Relaxed structures: MgB2GeO6

The amount of Sb in MgB2GeO6 was varied, by putting it in place of one Mg atom in cells of 70 and 40 atoms. In each cell the atoms and the lattice relaxed.

Sb substituting for Mg in MgB2GeO6 (R-3), 14.3% Sb, relaxed in r2SCAN:
{"group": "R-3", "cell": {"a": 12.208, "c": 14.671}, "sites": [["B", "6c", 0, 0, 0.245], ["B", "18f", 0.0457, 0.8093, 0.4238], ["B", "18f", 0.0503, 0.8076, 0.9064], ["Ge", "3b", 0, 0, 0.5], ["Ge", "18f", 0.0505, 0.8091, 0.1707], ["Mg", "18f", 0.0471, 0.8101, 0.6662], ["O", "18f", 0.0011, 0.6526, 0.579], ["O", "18f", 0.0294, 0.47, 0.9128], ["O", "18f", 0.0337, 0.1261, 0.754], ["O", "18f", 0.0445, 0.1618, 0.0963], ["O", "18f", 0.0511, 0.465, 0.2431], ["O", "18f", 0.062, 0.4927, 0.5776], ["O", "18f", 0.0642, 0.1458, 0.4227], ["Sb", "3a", 0, 0, 0]]}

Sb substituting for Mg in MgB2GeO6 (R-3), 14.3% Sb, relaxed in PBEsol:
{"group": "R-3", "cell": {"a": 12.238, "c": 14.668}, "sites": [["B", "6c", 0, 0, 0.2447], ["B", "18f", 0.0457, 0.2364, 0.424], ["B", "18f", 0.0505, 0.2427, 0.9063], ["Ge", "3b", 0, 0, 0.5], ["Ge", "18f", 0.0504, 0.2414, 0.1707], ["Mg", "18f", 0.0472, 0.2369, 0.6662], ["O", "18f", 0.0015, 0.3486, 0.5794], ["O", "18f", 0.0297, 0.56, 0.9128], ["O", "18f", 0.0342, 0.9079, 0.754], ["O", "18f", 0.0441, 0.8829, 0.0959], ["O", "18f", 0.0514, 0.586, 0.2432], ["O", "18f", 0.0615, 0.5692, 0.5776], ["O", "18f", 0.0641, 0.9179, 0.4224], ["Sb", "3a", 0, 0, 0]]}

Sb substituting for Mg in MgB2GeO6 (R-3), 25% Sb, relaxed in r2SCAN:
{"group": "R-3", "cell": {"a": 9.291, "c": 14.861}, "sites": [["B", "6c", 0, 0, 0.2447], ["B", "18f", 0.0078, 0.5031, 0.2408], ["Ge", "3b", 0, 0, 0.5], ["Ge", "9d", 0, 0.5, 0.5], ["Mg", "9e", 0, 0.5, 0], ["O", "18f", 0.0116, 0.1544, 0.7547], ["O", "18f", 0.0124, 0.653, 0.7522], ["O", "18f", 0.0154, 0.1995, 0.0946], ["O", "18f", 0.0201, 0.8457, 0.5757], ["Sb", "3a", 0, 0, 0]]}

Sb substituting for Mg in MgB2GeO6 (R-3), 25% Sb, relaxed in PBEsol:
{"group": "R-3", "cell": {"a": 9.315, "c": 14.839}, "sites": [["B", "6c", 0, 0, 0.2446], ["B", "18f", 0.0078, 0.5029, 0.241], ["Ge", "3b", 0, 0, 0.5], ["Ge", "9d", 0, 0.5, 0.5], ["Mg", "9e", 0, 0.5, 0], ["O", "18f", 0.0111, 0.1542, 0.7546], ["O", "18f", 0.0118, 0.6531, 0.752], ["O", "18f", 0.0157, 0.1991, 0.0939], ["O", "18f", 0.0198, 0.8451, 0.576], ["Sb", "3a", 0, 0, 0]]}
